Relaxed structures from a DFT study of a Si vacancy near the interface of SiO2 on the polar faces of 4H-SiC (model 4)

They can include metastable forms and reference structures, such as a clean host or a free molecule. Learned potentials proposed many of the starting structures, and made any amorphous part.

A periodic cell (C92H8O62Si117, charge +1, net moment 1 μB), relaxed in r2SCAN:
279
Lattice="11.0972 0 0 -0.4268 11.089 0 -0.2095 -0.4619 25.8273" pbc="T T T"
C 10.18 9.237 0.586
C 9.71 1.153 0.729
C 6.694 1.941 0.683
C 0.74 3.345 0.731
C 8.874 4.148 0.654
C 7.122 9.982 0.666
C 1.607 0.382 0.756
C 3.748 2.579 0.837
C 5.916 4.738 0.817
C 2.933 5.546 0.789
C -0.065 6.319 0.823
C 8.071 7.065 0.85
C 5.056 7.752 0.832
C 2.147 8.584 0.816
C 4.154 10.682 0.753
Si 6.281 0.184 1.242
Si 8.869 10.487 1.194
Si 8.422 2.408 1.291
Si 1.673 6.798 1.33
Si 3.318 0.845 1.39
Si 0.331 1.62 1.353
Si 2.464 3.827 1.36
Si 10.58 4.593 1.358
Si 7.627 5.332 1.387
Si 4.635 6.02 1.365
Si 9.784 7.588 1.414
Si 6.76 8.255 1.376
Si 0.738 9.74 1.39
Si 5.426 3.076 1.514
Si 3.824 8.986 1.524
C 6.332 0.164 3.183
C 0.322 1.572 3.241
C 8.442 2.375 3.205
C 1.679 6.782 3.241
C 3.31 0.821 3.277
C 5.461 3.079 3.349
C 2.48 3.807 3.261
C 10.598 4.576 3.251
C 7.653 5.345 3.275
C 4.668 6.034 3.267
C 9.863 7.71 3.349
C 6.809 8.304 3.26
C 0.628 9.633 3.339
C 3.805 8.994 3.357
Si 7.161 10.037 3.837
Si 1.589 0.318 3.902
Si 9.709 1.169 3.855
Si 6.756 1.861 3.892
Si 3.741 2.566 3.919
Si 0.773 3.329 3.883
Si 8.907 4.091 3.889
Si 5.937 4.822 3.919
Si 2.945 5.537 3.878
Si -0.023 6.303 3.886
Si 8.111 7.089 3.907
Si 5.093 7.759 3.922
Si 2.075 8.478 3.917
Si 4.21 10.728 3.906
C 10.496 8.955 4.053
C 10.256 9.185 5.582
C 9.753 1.074 5.723
C 7.243 9.994 5.715
C 1.66 0.357 5.767
C 6.786 1.838 5.773
C 3.783 2.57 5.787
C 0.796 3.307 5.757
C 8.916 4.049 5.767
C 5.941 4.8 5.788
C 2.949 5.533 5.759
C -0.033 6.265 5.761
C 8.072 7.015 5.771
C 5.099 7.752 5.786
C 2.102 8.487 5.783
C 4.24 10.721 5.778
Si 8.53 8.742 6.335
Si -0.47 10.924 6.338
Si 8.06 0.612 6.409
Si 5.079 1.349 6.423
Si 2.078 2.085 6.406
Si 10.196 2.819 6.398
Si 7.215 3.563 6.42
Si 4.227 4.3 6.4
Si 1.241 5.032 6.391
Si 9.354 5.775 6.399
Si 6.367 6.52 6.418
Si 3.384 7.254 6.406
Si 0.402 7.981 6.397
Si 5.519 9.481 6.4
Si 2.527 10.217 6.405
C -0.05 -0.144 8.242
C 8.509 8.747 8.241
C 8.066 0.605 8.295
C 5.088 1.34 8.309
C 2.085 2.092 8.283
C 10.197 2.805 8.296
C 7.221 3.556 8.309
C 4.233 4.293 8.274
C 1.24 5.032 8.268
C 9.347 5.769 8.281
C 6.356 6.517 8.294
C 3.38 7.254 8.285
C 0.383 7.998 8.283
C 5.525 9.481 8.296
C 2.53 10.219 8.286
Si 1.667 0.366 8.889
Si 9.77 1.078 8.932
Si 6.792 1.836 8.949
Si 3.8 2.574 8.907
Si 0.807 3.321 8.925
Si 8.931 4.049 8.941
Si 5.931 4.786 8.92
Si 2.952 5.518 8.893
Si -0.039 6.258 8.897
Si 8.065 7.012 8.887
Si 5.081 7.754 8.927
Si 2.102 8.49 8.905
Si 10.2 9.239 8.897
Si 7.234 9.97 8.93
Si 4.234 10.703 8.944
C 1.671 0.381 10.757
C 9.764 1.08 10.838
C 6.795 1.835 10.84
C 3.805 2.567 10.772
C 0.805 3.331 10.816
C 8.938 4.055 10.84
C 5.925 4.778 10.797
C 2.953 5.505 10.754
C -0.036 6.26 10.764
C 8.054 7.011 10.755
C 5.073 7.758 10.816
C 2.098 8.486 10.776
C 10.2 9.248 10.772
C 7.228 9.971 10.832
C 4.229 10.695 10.845
Si 9.777 7.505 11.336
Si 3.379 0.87 11.436
Si 0.381 1.597 11.418
Si 2.537 3.779 11.424
Si 7.627 5.282 11.419
Si 4.64 6.019 11.405
Si 1.682 6.741 11.365
Si 6.792 8.245 11.436
Si 0.825 9.746 11.366
Si 6.369 0.11 11.485
Si 8.5 2.335 11.494
Si 5.484 3.051 11.451
Si 10.641 4.574 11.504
Si 3.777 8.967 11.491
Si 8.93 10.437 11.521
C 1.715 6.689 13.204
C 9.768 7.502 13.152
C 0.864 9.794 13.207
C 0.365 1.603 13.273
C 2.648 3.661 13.324
C 7.587 5.268 13.3
C 4.618 6.022 13.273
C 6.795 8.236 13.325
C 6.364 0.113 13.383
C 3.414 1.021 13.354
C 8.48 2.349 13.415
C 5.329 3.004 13.365
C 10.668 4.598 13.506
C 3.754 8.968 13.463
C 8.934 10.407 13.55
C 3.792 2.567 13.788
Si 8.116 7.008 13.83
Si 1.682 0.413 13.879
Si 5.831 4.766 13.903
Si 2.949 5.455 13.886
Si 0.02 6.471 13.946
Si 5.106 7.699 13.941
Si 1.919 8.419 13.94
Si 10.366 9.098 13.949
Si 9.794 1.101 14.011
Si 6.746 1.853 14.015
Si 0.876 3.276 13.974
Si 8.88 4.104 14.029
Si 4.203 10.75 13.98
Si 7.148 9.929 14.074
H 3.776 2.579 14.881
C 0.398 8.008 15.161
O 8.441 6.97 15.441
O 1.506 0.439 15.526
O 5.661 4.883 15.531
O 2.817 5.432 15.516
O 10.065 1.207 15.643
O 6.927 1.914 15.644
O 0.898 3.012 15.617
O 5.378 7.488 15.556
O 4.252 10.676 15.622
O 8.616 4.339 15.652
O 6.759 9.848 15.698
Si 0.479 1.531 16.188
H 0.399 8.066 16.243
Si 8.462 5.734 16.498
Si 5.613 6.189 16.517
Si 5.444 10.203 16.626
Si 2.893 5.494 17.128
Si 6.712 1.844 17.242
O 7.048 6.004 17.304
O 9.79 5.737 17.405
O 1.446 6.112 17.546
O 4.308 6.253 17.482
O 6.257 0.345 17.587
O 5.494 2.845 17.576
O 0.573 1.449 17.776
O 4.841 9.186 17.763
O 3.175 4.104 17.909
O 8.002 2.048 18.216
Si -0.025 6.211 18.245
O -0.362 7.763 18.595
Si 4.452 3.427 18.658
Si 0.228 0.875 19.242
O 10.478 10.384 19.16
Si 4.56 9.611 19.317
O 3.924 -0.266 19.473
O 3.738 2.289 19.511
O 0.041 5.236 19.559
Si -0.035 8.955 19.638
O 5.386 4.313 19.672
O 10.105 1.784 19.818
Si 8.487 1.985 19.777
O 1.566 9.013 19.784
O 5.952 9.977 19.998
O 1.573 0.936 20.145
Si 3.192 0.968 20.207
O 4.009 8.367 20.212
O 2.236 6.468 20.265
O 7.921 3.396 20.393
Si 2.51 8.024 20.647
O 7.925 0.777 20.721
Si 6.433 3.893 20.849
Si 1.066 5.45 20.773
O 8.246 9.307 20.973
O 10.56 8.489 21.113
Si 7.041 10.361 21.081
O 1.787 4.15 21.425
O 5.813 2.588 21.578
O 8.537 6.766 21.73
O 3.637 1.084 21.777
Si 9.133 8.268 21.813
O 6.521 5.135 21.885
O 0.363 6.168 22.049
O 2.118 8.209 22.232
Si 4.576 2.173 22.505
O 6.5 10.093 22.597
Si 7.45 6.122 22.751
O 3.818 3.544 22.924
Si 2.451 4.367 22.906
Si 1.358 7.013 23.04
O 2.581 5.946 23.331
O 6.591 7.395 23.378
O 9.16 8.55 23.432
Si 6.2 8.962 23.718
O 5.2 1.567 23.887
O 8.202 5.216 23.915
O 4.596 9.045 23.971
O 7.66 2.575 24.06
O 10.126 3.337 24.107
O 1.531 3.865 24.113
O -0.037 10.038 24.099
O 2.934 -0.307 24.174
O 0.892 1.407 24.158
O 0.307 7.446 24.205
Si 10.355 8.662 24.525
Si 8.642 3.775 24.582
Si 1.429 -0.003 24.714
Si 0.455 2.859 24.707
Si 6.264 2.307 24.853
Si 3.426 9.65 24.892
O 7.001 9.494 25.044
O 5.742 3.866 25.226
O 2.39 8.379 25.248
H 9.51 0.685 25.453
H 2.756 5.095 25.525
H 3.606 2.116 25.57
H -0.316 5.872 25.555
H 7.914 6.608 25.584
H 4.79 7.299 25.566

A periodic cell (C92H8O62Si117, charge -1, net moment 3 μB), relaxed in r2SCAN:
279
Lattice="11.0972 0 0 -0.4268 11.089 0 -0.2095 -0.4619 25.8273" pbc="T T T"
C 10.238 9.225 0.58
C 1.671 0.412 0.708
C 6.729 1.916 0.698
C 0.76 3.339 0.723
C 8.894 4.116 0.659
C 7.206 9.958 0.728
C 4.204 10.672 0.73
C 9.749 1.089 0.78
C 3.782 2.591 0.828
C 5.933 4.723 0.82
C 2.939 5.55 0.791
C -0.057 6.316 0.826
C 8.081 7.043 0.844
C 5.088 7.734 0.825
C 2.194 8.578 0.757
Si 6.335 0.146 1.264
Si 8.469 2.356 1.317
Si 1.678 6.821 1.334
Si 8.972 10.408 1.345
Si 3.366 0.85 1.367
Si 0.368 1.602 1.366
Si 2.481 3.826 1.363
Si 10.598 4.59 1.361
Si 7.643 5.308 1.388
Si 4.644 6.01 1.367
Si 9.789 7.592 1.405
Si 6.778 8.232 1.405
Si 0.84 9.758 1.408
Si 5.456 3.061 1.523
Si 3.853 8.975 1.502
C 6.373 0.121 3.202
C 3.376 0.84 3.25
C 0.368 1.604 3.245
C 8.492 2.309 3.228
C 1.664 6.802 3.24
C 2.489 3.81 3.26
C 10.592 4.605 3.252
C 7.634 5.287 3.276
C 4.651 6.011 3.27
C 9.76 7.715 3.344
C 6.765 8.24 3.286
C 3.835 8.988 3.333
C 9.004 10.296 3.313
C 5.483 3.055 3.356
Si 1.646 0.259 3.812
Si 2.05 8.581 3.839
Si 9.789 1.044 3.862
Si 6.788 1.823 3.887
Si 3.751 2.558 3.903
Si 0.778 3.33 3.87
Si 8.913 4.048 3.879
Si 5.923 4.794 3.912
Si 2.919 5.548 3.869
Si -0.056 6.362 3.871
Si 8.053 7.029 3.898
Si 5.07 7.737 3.916
Si 7.201 9.958 3.873
Si 4.235 10.72 3.881
C 9.79 9.125 4.024
C 10.11 9.219 5.57
C 1.63 0.351 5.743
C 9.74 1.096 5.751
C 6.77 1.828 5.779
C 3.762 2.565 5.781
C 0.774 3.318 5.757
C 8.896 4.046 5.769
C 5.912 4.789 5.79
C 2.919 5.534 5.758
C -0.071 6.277 5.753
C 8.029 7.004 5.78
C 5.054 7.745 5.793
C 2.057 8.497 5.761
C 7.173 9.974 5.765
C 4.208 10.716 5.771
Si 0.333 8.02 6.32
Si 10.589 10.934 6.316
Si 8.042 0.599 6.402
Si 5.055 1.34 6.405
Si 2.046 2.075 6.374
Si 10.174 2.814 6.393
Si 7.193 3.554 6.408
Si 4.194 4.296 6.386
Si 1.208 5.042 6.372
Si 9.32 5.775 6.385
Si 6.323 6.513 6.413
Si 3.33 7.263 6.381
Si 8.447 8.736 6.374
Si 5.474 9.478 6.406
Si 2.484 10.22 6.373
C 11.017 -0.143 8.24
C 0.333 8.016 8.243
C 8.036 0.601 8.304
C 5.058 1.339 8.307
C 2.055 2.096 8.275
C 10.17 2.812 8.302
C 7.192 3.555 8.311
C 4.2 4.292 8.272
C 1.206 5.041 8.262
C 9.312 5.771 8.28
C 6.316 6.513 8.3
C 3.34 7.255 8.28
C 8.455 8.739 8.277
C 5.479 9.478 8.311
C 2.497 10.224 8.276
Si 1.635 0.368 8.869
Si 9.742 1.081 8.919
Si 6.762 1.833 8.938
Si 3.767 2.572 8.891
Si 0.779 3.327 8.909
Si 8.902 4.05 8.931
Si 5.898 4.783 8.911
Si 2.918 5.522 8.877
Si -0.074 6.272 8.868
Si 8.024 7.007 8.889
Si 5.038 7.754 8.919
Si 2.058 8.496 8.871
Si 10.159 9.243 8.883
Si 7.189 9.97 8.932
Si 4.195 10.703 8.933
C 2.922 5.507 10.75
C 1.641 0.385 10.752
C 9.735 1.083 10.838
C 6.764 1.836 10.841
C 3.775 2.568 10.769
C 0.777 3.335 10.812
C 8.907 4.058 10.841
C 5.894 4.778 10.799
C -0.067 6.269 10.751
C 8.02 7.007 10.764
C 5.04 7.757 10.819
C 2.061 8.489 10.762
C 10.168 9.25 10.769
C 7.192 9.974 10.842
C 4.196 10.698 10.847
Si 1.651 6.745 11.349
Si 9.745 7.507 11.326
Si 3.348 0.872 11.428
Si 0.352 1.6 11.406
Si 5.454 3.051 11.444
Si 2.508 3.781 11.412
Si 7.596 5.281 11.417
Si 4.609 6.02 11.397
Si 6.759 8.246 11.432
Si 0.793 9.749 11.352
Si 6.335 0.112 11.481
Si 8.472 2.337 11.485
Si 10.613 4.579 11.485
Si 3.741 8.969 11.476
Si 8.899 10.44 11.509
C 9.741 7.505 13.147
C 1.688 6.691 13.196
C 0.836 9.796 13.199
C 0.339 1.606 13.269
C 2.622 3.663 13.318
C 7.56 5.27 13.305
C 4.591 6.024 13.272
C 6.769 8.239 13.328
C 6.336 0.116 13.386
C 3.388 1.023 13.353
C 8.454 2.352 13.415
C 5.302 3.006 13.366
C 10.641 4.603 13.501
C 3.724 8.971 13.461
C 8.909 10.411 13.549
C 3.764 2.57 13.787
Si 8.091 7.01 13.825
Si 1.656 0.414 13.867
Si 5.804 4.769 13.898
Si 2.922 5.456 13.876
Si -0.007 6.473 13.936
Si 5.077 7.703 13.934
Si 1.892 8.421 13.93
Si 10.339 9.1 13.941
Si 9.77 1.104 14.004
Si 6.721 1.855 14.01
Si 0.851 3.28 13.961
Si 8.856 4.107 14.024
Si 4.176 10.75 13.978
Si 7.126 9.934 14.068
H 3.745 2.583 14.88
C 0.372 8.008 15.155
O 8.423 6.974 15.441
O 1.485 0.439 15.518
O 5.639 4.89 15.53
O 2.801 5.428 15.512
O 10.045 1.211 15.641
O 6.914 1.919 15.643
O 0.878 3.017 15.608
O 5.354 7.496 15.553
O 4.235 10.667 15.626
O 8.602 4.345 15.655
O 6.752 9.862 15.7
Si 0.461 1.536 16.176
H 0.373 8.063 16.237
Si 8.445 5.74 16.498
Si 5.592 6.198 16.51
Si 5.437 10.213 16.625
Si 2.879 5.489 17.122
Si 6.716 1.853 17.242
O 7.027 6.013 17.3
O 9.763 5.743 17.424
O 1.424 6.089 17.538
O 4.287 6.262 17.477
O 6.233 0.363 17.586
O 5.523 2.88 17.587
O 0.571 1.46 17.764
O 4.873 9.192 17.776
O 3.183 4.105 17.908
O 8.015 2.027 18.21
Si -0.038 6.214 18.252
O -0.356 7.775 18.575
Si 4.465 3.442 18.666
O 10.498 10.392 19.147
Si 0.243 0.884 19.233
Si 4.587 9.616 19.331
O 3.941 -0.267 19.475
O 3.761 2.282 19.492
O 0.035 5.259 19.578
Si -0.015 8.96 19.625
O 5.385 4.328 19.689
O 10.12 1.793 19.809
Si 8.498 1.976 19.776
O 1.588 9.014 19.753
O 5.961 9.987 20.041
O 1.593 0.945 20.127
Si 3.213 0.971 20.208
O 2.245 6.476 20.229
O 4.029 8.357 20.19
O 7.915 3.382 20.38
Si 2.527 8.026 20.629
O 7.963 0.759 20.718
Si 1.083 5.471 20.781
Si 6.439 3.9 20.865
O 8.273 9.27 20.943
O -0.504 8.494 21.095
Si 7.087 10.343 21.104
O 1.812 4.166 21.412
O 5.804 2.607 21.592
O 8.598 6.751 21.739
O 3.656 1.086 21.771
Si 9.176 8.263 21.822
O 6.561 5.151 21.879
O 0.41 6.197 22.059
O 2.155 8.223 22.206
Si 4.581 2.167 22.535
O 6.613 10.093 22.635
Si 7.509 6.112 22.767
Si 2.448 4.38 22.915
O 3.79 3.516 22.957
Si 1.411 7.044 23.062
O 2.635 5.961 23.302
O 6.663 7.391 23.384
O 9.215 8.569 23.421
Si 6.292 8.962 23.766
O 5.221 1.548 23.892
O 8.247 5.176 23.905
O 4.684 9.065 23.942
O 2.982 -0.348 24.134
O 1.015 1.446 24.109
O 7.665 2.552 24.053
O 10.129 3.254 24.099
O 1.469 3.944 24.094
O -0.01 10.076 24.081
O 0.347 7.481 24.197
Si 8.664 3.729 24.598
Si 10.396 8.699 24.556
Si 1.491 0.013 24.694
Si 0.481 2.85 24.709
Si 6.288 2.279 24.878
Si 3.49 9.629 24.869
O 7.088 9.455 25.092
O 5.76 3.841 25.226
O 2.511 8.308 25.171
H 9.525 0.567 25.508
H 2.759 5.103 25.528
H 3.637 2.152 25.563
H -0.323 5.888 25.56
H 7.884 6.592 25.579
H 4.829 7.27 25.559

A periodic cell (C92H8O62Si117, charge -2, net moment 2 μB), relaxed in r2SCAN:
279
Lattice="11.0972 0 0 -0.4268 11.089 0 -0.2095 -0.4619 25.8273" pbc="T T T"
C 7.119 9.984 0.529
C 10.195 9.203 0.555
C 6.699 1.948 0.68
C 8.877 4.146 0.66
C 4.157 10.676 0.728
C 1.594 0.37 0.768
C 9.688 1.109 0.751
C 3.747 2.573 0.842
C 0.732 3.318 0.753
C 5.921 4.738 0.825
C 2.937 5.536 0.801
C -0.055 6.302 0.834
C 8.081 7.064 0.848
C 5.072 7.752 0.836
C 2.148 8.578 0.832
Si 6.309 0.171 1.224
Si 8.789 10.393 1.246
Si 8.434 2.387 1.321
Si 1.679 6.792 1.346
Si 3.316 0.834 1.392
Si 0.285 1.578 1.396
Si 2.458 3.813 1.378
Si 10.583 4.584 1.376
Si 7.633 5.34 1.401
Si 4.645 6.026 1.375
Si 9.795 7.59 1.419
Si 6.792 8.298 1.371
Si 0.721 9.723 1.396
Si 5.43 3.073 1.521
Si 3.838 8.986 1.523
C 6.368 0.183 3.151
C 8.442 2.415 3.223
C 3.32 0.819 3.278
C 0.263 1.532 3.281
C 2.469 3.801 3.274
C 10.605 4.576 3.264
C 7.662 5.367 3.285
C 4.683 6.055 3.273
C 1.694 6.785 3.251
C 6.859 8.377 3.259
C 0.644 9.63 3.344
C 5.459 3.095 3.355
C 9.886 7.699 3.354
C 3.826 9.006 3.354
Si 7.464 10.222 3.725
Si 1.578 0.32 3.905
Si 6.77 1.868 3.877
Si 3.744 2.567 3.919
Si 0.748 3.295 3.895
Si 8.909 4.097 3.895
Si 5.948 4.838 3.917
Si 2.957 5.542 3.881
Si -0.014 6.305 3.891
Si 8.112 7.13 3.895
Si 5.153 7.805 3.914
Si 2.096 8.49 3.915
Si 4.266 10.739 3.891
Si 9.579 1.061 3.959
C 10.501 8.965 4.047
C 10.262 9.208 5.588
C 7.259 10.013 5.72
C 1.669 0.367 5.776
C 9.775 1.141 5.827
C 6.8 1.85 5.773
C 3.79 2.581 5.792
C 0.805 3.323 5.775
C 8.928 4.072 5.781
C 5.95 4.813 5.79
C 2.961 5.547 5.764
C -0.02 6.28 5.771
C 8.086 7.038 5.771
C 5.114 7.772 5.784
C 2.115 8.501 5.784
C 4.259 10.734 5.773
Si 8.525 8.777 6.331
Si 8.077 0.615 6.424
Si 5.097 1.361 6.413
Si 2.083 2.094 6.411
Si 10.206 2.841 6.434
Si 7.228 3.574 6.415
Si 4.237 4.312 6.399
Si 1.253 5.045 6.394
Si 9.361 5.797 6.397
Si 6.382 6.54 6.407
Si 3.402 7.273 6.401
Si 0.409 8.005 6.396
Si 5.565 9.506 6.38
Si 2.545 10.231 6.4
Si -0.47 10.954 6.354
C -0.038 -0.131 8.263
C 8.07 0.623 8.318
C 5.097 1.357 8.304
C 2.091 2.101 8.296
C 10.21 2.837 8.329
C 7.232 3.572 8.312
C 4.239 4.309 8.279
C 1.252 5.047 8.277
C 9.36 5.789 8.286
C 6.368 6.53 8.286
C 3.389 7.269 8.287
C 0.396 8.013 8.29
C 8.524 8.763 8.251
C 5.533 9.495 8.293
C 2.54 10.231 8.289
Si 1.675 0.37 8.903
Si 9.778 1.098 8.938
Si 6.8 1.851 8.947
Si 3.808 2.586 8.904
Si 0.817 3.338 8.938
Si 8.94 4.07 8.947
Si 5.941 4.802 8.914
Si 2.959 5.538 8.902
Si -0.025 6.275 8.903
Si 8.075 7.03 8.882
Si 5.094 7.77 8.915
Si 2.111 8.503 8.918
Si 10.213 9.253 8.91
Si 7.24 9.984 8.926
Si 4.246 10.717 8.933
C 8.06 7.021 10.75
C 1.678 0.381 10.778
C 9.774 1.092 10.847
C 6.802 1.852 10.84
C 3.811 2.582 10.772
C 0.815 3.341 10.829
C 8.943 4.071 10.845
C 5.93 4.791 10.795
C 2.954 5.524 10.769
C -0.022 6.274 10.773
C 5.086 7.763 10.797
C 2.112 8.499 10.793
C 10.215 9.258 10.789
C 7.235 9.981 10.83
C 4.238 10.717 10.826
Si 9.783 7.514 11.334
Si 3.386 0.88 11.431
Si 0.391 1.603 11.428
Si 5.49 3.064 11.444
Si 2.544 3.793 11.428
Si 7.632 5.296 11.413
Si 4.645 6.036 11.399
Si 1.688 6.767 11.412
Si 6.796 8.255 11.426
Si 0.841 9.741 11.421
Si 6.375 0.121 11.471
Si 8.508 2.348 11.49
Si 10.649 4.588 11.509
Si 3.807 8.985 11.49
Si 8.935 10.446 11.526
C 9.762 7.502 13.137
C 3.422 1.029 13.344
C 0.373 1.608 13.286
C 2.654 3.666 13.327
C 7.588 5.275 13.294
C 4.622 6.035 13.27
C 1.712 6.7 13.259
C 6.808 8.241 13.316
C 0.873 9.788 13.274
C 6.375 0.135 13.368
C 8.485 2.359 13.414
C 5.334 3.017 13.36
C 3.825 8.998 13.384
C 10.663 4.599 13.497
C 8.926 10.418 13.539
C 3.797 2.571 13.784
Si 8.119 7.016 13.815
Si 1.694 0.408 13.889
Si 5.834 4.781 13.888
Si 2.948 5.466 13.885
Si 5.106 7.729 13.911
Si 4.213 10.746 13.931
Si 9.797 1.1 14.001
Si 6.751 1.861 13.992
Si 0.873 3.289 13.969
Si 8.885 4.112 14.013
Si 0 6.487 13.979
Si 10.351 9.082 13.987
Si 7.149 9.94 14.049
Si 1.94 8.422 14.141
H 3.786 2.579 14.877
C 0.225 7.96 15.207
O 8.387 6.968 15.438
O 1.536 0.483 15.545
O 5.675 4.891 15.522
O 2.847 5.37 15.522
O 5.374 7.5 15.539
O 10.066 1.202 15.642
O 6.925 1.911 15.63
O 0.874 3.039 15.625
O 8.613 4.338 15.643
O 4.243 10.706 15.581
O 6.747 9.861 15.682
Si 0.476 1.549 16.179
H 0.3 8.037 16.281
Si 8.446 5.733 16.482
Si 5.614 6.204 16.493
Si 5.414 10.206 16.58
Si 2.901 5.493 17.117
Si 6.701 1.827 17.216
O 7.038 6.003 17.308
O 9.766 5.723 17.411
O 1.446 6.108 17.528
O 4.315 6.252 17.476
O 6.22 0.339 17.569
O 5.5 2.848 17.567
O 4.775 9.184 17.698
O 0.553 1.456 17.776
O 3.172 4.113 17.933
O 8.002 2.014 18.184
Si -0.027 6.179 18.222
Si 4.453 3.415 18.648
O -0.379 7.712 18.636
O 10.502 10.346 19.139
Si 0.232 0.841 19.226
Si 4.573 9.563 19.269
O 3.972 -0.298 19.531
O 3.746 2.25 19.473
O 0.071 5.171 19.516
Si -0.027 8.919 19.646
Si 8.47 1.939 19.747
O 5.384 4.289 19.672
O 10.086 1.711 19.824
O 1.579 8.962 19.756
O 6.035 9.84 19.844
O 1.587 0.9 20.123
Si 3.208 0.947 20.21
O 2.265 6.41 20.233
O 4.025 8.321 20.171
O 7.926 3.358 20.361
Si 2.528 7.97 20.615
O 7.847 0.74 20.658
Si 1.084 5.399 20.738
Si 6.444 3.862 20.836
O 8.284 9.344 21.011
Si 7.005 10.308 21.012
O 10.572 8.496 21.133
O 1.783 4.1 21.417
O 5.823 2.557 21.557
O 8.528 6.779 21.713
O 3.632 1.1 21.779
Si 9.143 8.273 21.842
O 6.549 5.108 21.854
O 0.364 6.139 21.985
O 2.126 8.157 22.19
Si 4.594 2.171 22.51
O 6.324 10.027 22.453
Si 7.444 6.118 22.735
O 3.848 3.559 22.886
Si 2.447 4.323 22.903
Si 1.343 6.977 23.004
O 2.552 5.903 23.31
O 6.522 7.369 23.299
O 9.154 8.521 23.452
Si 6.066 8.929 23.629
O 5.219 1.578 23.886
O 8.201 5.225 23.898
O 4.462 8.985 23.876
O 7.667 2.597 24.049
O 10.14 3.38 24.112
O 1.567 3.775 24.111
O -0.021 9.991 24.074
O 2.903 -0.294 24.179
O 0.811 1.369 24.165
O 0.292 7.4 24.151
Si 10.363 8.629 24.547
Si 8.647 3.789 24.602
Si 1.392 -0.023 24.736
Si 0.44 2.832 24.739
Si 6.284 2.315 24.87
O 6.831 9.525 24.904
Si 3.385 9.64 24.886
O 5.755 3.876 25.224
O 2.344 8.379 25.249
H 9.491 0.668 25.476
H 2.76 5.082 25.538
H 3.602 2.118 25.576
H -0.302 5.856 25.567
H 7.937 6.607 25.584
H 4.809 7.306 25.57
